Relaxed crystal structures

Ba14Ag14Sb13P (P-6), relaxed in HSEsol:
{"group": "P-6", "cell": {"a": 12.656, "c": 9.162}, "sites": [["P", "1a", 0, 0, 0], ["Sb", "3j", 0.2824, 0.8567, 0], ["Sb", "3j", 0.7162, 0.1415, 0], ["Ag", "3j", 0.1781, 0.2222, 0], ["Ag", "3j", 0.6182, 0.5235, 0], ["Ag", "1c", "1/3", "2/3", 0], ["Ag", "1b", 0, 0, 0.5], ["Ag", "3k", 0.2856, 0.8574, 0.5], ["Ag", "3k", 0.7141, 0.1429, 0.5], ["Sb", "3k", 0.1905, 0.2379, 0.5], ["Sb", "3k", 0.6199, 0.5248, 0.5], ["Sb", "1d", "1/3", "2/3", 0.5], ["Ba", "6l", 0.813, 0.7665, 0.2469], ["Ba", "6l", 0.3809, 0.4756, 0.2495], ["Ba", "2i", "2/3", "1/3", 0.2498]]}

Ba14Ag14Sb13N (P3), relaxed in HSEsol:
{"group": "P3", "cell": {"a": 12.558, "c": 9.251}, "sites": [["N", "1a", 0, 0, 0.0844], ["Sb", "3d", 0.2774, 0.8574, 0.0004], ["Sb", "3d", 0.7211, 0.1398, -0.0003], ["Ag", "3d", 0.1543, 0.1921, 0.0052], ["Ag", "3d", 0.6154, 0.5217, 0.0026], ["Ag", "1b", "1/3", "2/3", 0], ["Ag", "1a", 0, 0, 0.5128], ["Ag", "3d", 0.2861, 0.8573, 0.4965], ["Ag", "3d", 0.7145, 0.1433, 0.4964], ["Sb", "3d", 0.1908, 0.2384, 0.5086], ["Sb", "3d", 0.619, 0.5239, 0.497], ["Sb", "1b", "1/3", "2/3", 0.4986], ["Ba", "3d", 0.8243, 0.7811, 0.2452], ["Ba", "3d", 0.8025, 0.7539, 0.7438], ["Ba", "3d", 0.38, 0.4743, 0.2485], ["Ba", "3d", 0.3794, 0.4739, 0.7528], ["Ba", "1c", "2/3", "1/3", 0.2467], ["Ba", "1c", "2/3", "1/3", 0.7513]]}

KBa16Ag15Sb15P (P-6m2), relaxed in HSEsol:
{"group": "P-6m2", "cell": {"a": 9.672, "c": 18.179}, "sites": [["P", "1a", 0, 0, 0], ["K", "1e", "2/3", "1/3", 0], ["Ag", "3j", 0.1553, 0.8447, 0], ["Sb", "3j", 0.4869, 0.5131, 0], ["Ag", "2g", 0, 0, 0.2534], ["Ag", "6n", 0.5006, 0.4994, 0.247], ["Sb", "6n", 0.1665, 0.8335, 0.2514], ["Sb", "2i", "2/3", "1/3", 0.2411], ["Sb", "1b", 0, 0, 0.5], ["Sb", "3k", 0.5, 0.5, 0.5], ["Ag", "3k", 0.1665, 0.8335, 0.5], ["Ag", "1f", "2/3", "1/3", 0.5], ["Ba", "6n", 0.8404, 0.1596, 0.1237], ["Ba", "2h", "1/3", "2/3", 0.1244], ["Ba", "6n", 0.8322, 0.1678, 0.3744], ["Ba", "2h", "1/3", "2/3", 0.3744]]}

Ba16Ag15Sb15PH (Amm2), relaxed in HSEsol:
{"group": "Amm2", "cell": {"a": 9.14, "b": 19.191, "c": 16.606}, "sites": [["Ba", "4c", 0.2477, 0, 0], ["Ba", "4c", 0.2556, 0, 0.4969], ["Ba", "8f", 0.2503, 0.1251, 0.7499], ["Ba", "8f", 0.2513, 0.2498, 0.5004], ["Ba", "8f", 0.2537, 0.1232, 0.2518], ["Ag", "2a", 0, 0, 0.1666], ["Ag", "2a", 0, 0, 0.6658], ["Ag", "2b", 0.5, 0, 0.8333], ["Ag", "4d", 0, 0.1248, 0.4169], ["Ag", "4d", 0, 0.1254, 0.9167], ["Ag", "4d", 0, 0.2497, 0.1668], ["Ag", "4e", 0.5, 0.121, 0.0871], ["Ag", "4e", 0.5, 0.1264, 0.583], ["Ag", "4e", 0.5, 0.2492, 0.8358], ["Sb", "2a", 0, 0, 0.3328], ["Sb", "2a", 0, 0, 0.8333], ["Sb", "2b", 0.5, 0, 0.6664], ["Sb", "4d", 0, 0.1249, 0.0842], ["Sb", "4d", 0, 0.1249, 0.5834], ["Sb", "4d", 0, 0.2492, 0.3332], ["Sb", "4e", 0.5, 0.1236, 0.9188], ["Sb", "4e", 0.5, 0.1246, 0.4156], ["Sb", "4e", 0.5, 0.2482, 0.1683], ["P", "2b", 0.5, 0, 0.1488], ["H", "2b", 0.5, 0, 0.2358]]}

Ba14Ag13ZnSiSb13 (P-6), relaxed in HSEsol:
{"group": "P-6", "cell": {"a": 12.643, "c": 9.217}, "sites": [["Si", "1a", 0, 0, 0], ["Sb", "3j", 0.2843, 0.8562, 0], ["Sb", "3j", 0.7137, 0.1407, 0], ["Ag", "3j", 0.1771, 0.2216, 0], ["Ag", "3j", 0.6193, 0.5236, 0], ["Ag", "1c", "1/3", "2/3", 0], ["Zn", "1b", 0, 0, 0.5], ["Ag", "3k", 0.2843, 0.8577, 0.5], ["Ag", "3k", 0.7176, 0.144, 0.5], ["Sb", "3k", 0.1849, 0.2306, 0.5], ["Sb", "3k", 0.6167, 0.5229, 0.5], ["Sb", "1d", "1/3", "2/3", 0.5], ["Ba", "6l", 0.811, 0.764, 0.2402], ["Ba", "6l", 0.3798, 0.4747, 0.2476], ["Ba", "2i", "2/3", "1/3", 0.2491]]}

Ba16Ag15SiSb15Te (Amm2), relaxed in HSEsol:
{"group": "Amm2", "cell": {"a": 9.262, "b": 19.219, "c": 16.639}, "sites": [["Ba", "4c", 0.2476, 0, 0.998], ["Ba", "4c", 0.2574, 0, 0.4919], ["Ba", "8f", 0.2498, 0.1252, 0.7485], ["Ba", "8f", 0.249, 0.2524, 0.5004], ["Ba", "8f", 0.2527, 0.1225, 0.2495], ["Ag", "2a", 0, 0, 0.1655], ["Ag", "2a", 0, 0, 0.6625], ["Ag", "2b", 0.5, 0, 0.8323], ["Ag", "4d", 0, 0.1255, 0.4149], ["Ag", "4d", 0, 0.1246, 0.9147], ["Ag", "4d", 0, 0.2498, 0.1654], ["Ag", "4e", 0.5, 0.1203, 0.0836], ["Ag", "4e", 0.5, 0.1267, 0.5879], ["Ag", "4e", 0.5, 0.2483, 0.832], ["Sb", "2a", 0, 0, 0.3322], ["Sb", "2a", 0, 0, 0.8299], ["Sb", "2b", 0.5, 0, 0.6658], ["Sb", "4d", 0, 0.1247, 0.0824], ["Sb", "4d", 0, 0.1248, 0.5812], ["Sb", "4d", 0, 0.2499, 0.3318], ["Sb", "4e", 0.5, 0.1243, 0.9157], ["Sb", "4e", 0.5, 0.1353, 0.4246], ["Sb", "4e", 0.5, 0.247, 0.1662], ["Si", "2b", 0.5, 0, 0.1422], ["Te", "2b", 0.5, 0, 0.2954]]}

Ba16Ag15Sb15NH (Amm2), relaxed in HSEsol:
{"group": "Amm2", "cell": {"a": 9.121, "b": 19.16, "c": 16.628}, "sites": [["Ba", "4c", 0.2645, 0, 0.004], ["Ba", "4c", 0.2556, 0, 0.4935], ["Ba", "8f", 0.2499, 0.1242, 0.747], ["Ba", "8f", 0.2519, 0.2512, 0.497], ["Ba", "8f", 0.2484, 0.1268, 0.25], ["Ag", "2a", 0, 0, 0.1644], ["Ag", "2a", 0, 0, 0.6633], ["Ag", "2b", 0.5, 0, 0.8291], ["Ag", "4d", 0, 0.1252, 0.4143], ["Ag", "4d", 0, 0.1237, 0.9151], ["Ag", "4d", 0, 0.2504, 0.1635], ["Ag", "4e", 0.5, 0.1181, 0.0837], ["Ag", "4e", 0.5, 0.1273, 0.579], ["Ag", "4e", 0.5, 0.2494, 0.8308], ["Sb", "2a", 0, 0, 0.3297], ["Sb", "2a", 0, 0, 0.8311], ["Sb", "2b", 0.5, 0, 0.6619], ["Sb", "4d", 0, 0.1244, 0.0819], ["Sb", "4d", 0, 0.1248, 0.58], ["Sb", "4d", 0, 0.2504, 0.3306], ["Sb", "4e", 0.5, 0.1246, 0.9126], ["Sb", "4e", 0.5, 0.1245, 0.4111], ["Sb", "4e", 0.5, 0.2458, 0.1636], ["N", "2b", 0.5, 0, 0.1116], ["H", "2b", 0.5, 0, 0.1734]]}

Ba16Ag15Sb15PH (Amm2), relaxed in r2SCANh:
{"group": "Amm2", "cell": {"a": 9.275, "b": 19.41, "c": 16.792}, "sites": [["Ba", "4c", 0.2478, 0, 0], ["Ba", "4c", 0.2554, 0, 0.497], ["Ba", "8f", 0.2503, 0.1251, 0.75], ["Ba", "8f", 0.2514, 0.2498, 0.5004], ["Ba", "8f", 0.2534, 0.1235, 0.2518], ["Ag", "2a", 0, 0, 0.1666], ["Ag", "2a", 0, 0, 0.6659], ["Ag", "2b", 0.5, 0, 0.8332], ["Ag", "4d", 0, 0.1248, 0.417], ["Ag", "4d", 0, 0.1254, 0.9169], ["Ag", "4d", 0, 0.2498, 0.1669], ["Ag", "4e", 0.5, 0.1211, 0.0872], ["Ag", "4e", 0.5, 0.1264, 0.5827], ["Ag", "4e", 0.5, 0.2492, 0.8359], ["Sb", "2a", 0, 0, 0.3327], ["Sb", "2a", 0, 0, 0.8333], ["Sb", "2b", 0.5, 0, 0.6664], ["Sb", "4d", 0, 0.1248, 0.0843], ["Sb", "4d", 0, 0.1249, 0.5834], ["Sb", "4d", 0, 0.2493, 0.3332], ["Sb", "4e", 0.5, 0.1236, 0.9188], ["Sb", "4e", 0.5, 0.1247, 0.4155], ["Sb", "4e", 0.5, 0.2482, 0.1684], ["P", "2b", 0.5, 0, 0.1488], ["H", "2b", 0.5, 0, 0.2346]]}

Ba16Ag16Sb15P (Amm2), no spin, relaxed in HSEsol:
{"group": "Amm2", "cell": {"a": 9.172, "b": 19.144, "c": 16.585}, "sites": [["Ba", "4c", 0.2532, 0, 0.003], ["Ba", "4c", 0.2505, 0, 0.4988], ["Ba", "8f", 0.25, 0.1251, 0.7502], ["Ba", "8f", 0.2505, 0.2503, 0.4997], ["Ba", "8f", 0.253, 0.1227, 0.248], ["Ag", "2a", 0, 0, 0.1662], ["Ag", "2a", 0, 0, 0.6668], ["Ag", "2b", 0.5, 0, 0.8337], ["Ag", "4d", 0, 0.125, 0.4161], ["Ag", "4d", 0, 0.1251, 0.9164], ["Ag", "4d", 0, 0.2498, 0.1664], ["Ag", "4e", 0.5, 0.1168, 0.0888], ["Ag", "4e", 0.5, 0.1255, 0.5823], ["Ag", "4e", 0.5, 0.2498, 0.8332], ["Ag", "2b", 0.5, 0, 0.3218], ["Sb", "2a", 0, 0, 0.3328], ["Sb", "2a", 0, 0, 0.834], ["Sb", "2b", 0.5, 0, 0.6663], ["Sb", "4d", 0, 0.1249, 0.083], ["Sb", "4d", 0, 0.125, 0.5831], ["Sb", "4d", 0, 0.2494, 0.3328], ["Sb", "4e", 0.5, 0.1246, 0.9189], ["Sb", "4e", 0.5, 0.1236, 0.4143], ["Sb", "4e", 0.5, 0.2483, 0.1657], ["P", "2b", 0.5, 0, 0.1663]]}

Ba16Ag15Sb15PH (Cm), relaxed in HSEsol:
{"group": "Cm", "cell": {"a": 16.631, "b": 19.197, "c": 9.089, "beta": 90}, "sites": [["P", "2a", -0.0005, 0, 0.0045], ["H", "2a", -0.0003, 0, 0.163], ["Ag", "2a", 0.159, 0, -0.0025], ["Sb", "4b", 0, 0.2482, 0.0003], ["Sb", "2a", 0.4997, 0, 0.0004], ["Sb", "4b", 0.2469, 0.1241, 0.0001], ["Sb", "4b", 0.2523, 0.3761, 0], ["Ag", "4b", 0.9205, 0.1196, -0.0027], ["Ag", "4b", 0.9153, 0.3745, -0.0001], ["Ag", "4b", 0.1671, 0.2505, -0.0005], ["Ag", "2a", 0.6671, 0, -0.0006], ["Ag", "4b", -0.0015, 0.2497, 0.5002], ["Ag", "2a", 0.5002, 0, 0.4997], ["Ag", "4b", 0.2509, 0.1242, 0.4999], ["Ag", "4b", 0.2499, 0.3738, 0.5003], ["Sb", "4b", 0.9166, 0.124, 0.5005], ["Sb", "4b", 0.9175, 0.3751, 0.4998], ["Sb", "2a", 0.1653, 0, 0.5006], ["Sb", "4b", 0.1657, 0.2491, 0.5005], ["Sb", "2a", 0.6671, 0, 0.5007], ["Ba", "2a", 0.8339, 0, 0.2568], ["Ba", "4b", 0.8334, 0.2495, 0.2518], ["Ba", "2a", 0.332, 0, 0.2515], ["Ba", "4b", 0.0828, 0.1245, 0.2568], ["Ba", "4b", 0.0834, 0.3748, 0.2503], ["Ba", "2a", 0.8344, 0, 0.7433], ["Ba", "4b", 0.8333, 0.2498, 0.748], ["Ba", "2a", 0.3324, 0, 0.7481], ["Ba", "4b", 0.0825, 0.124, 0.7433], ["Ba", "4b", 0.0833, 0.3748, 0.7497]]}
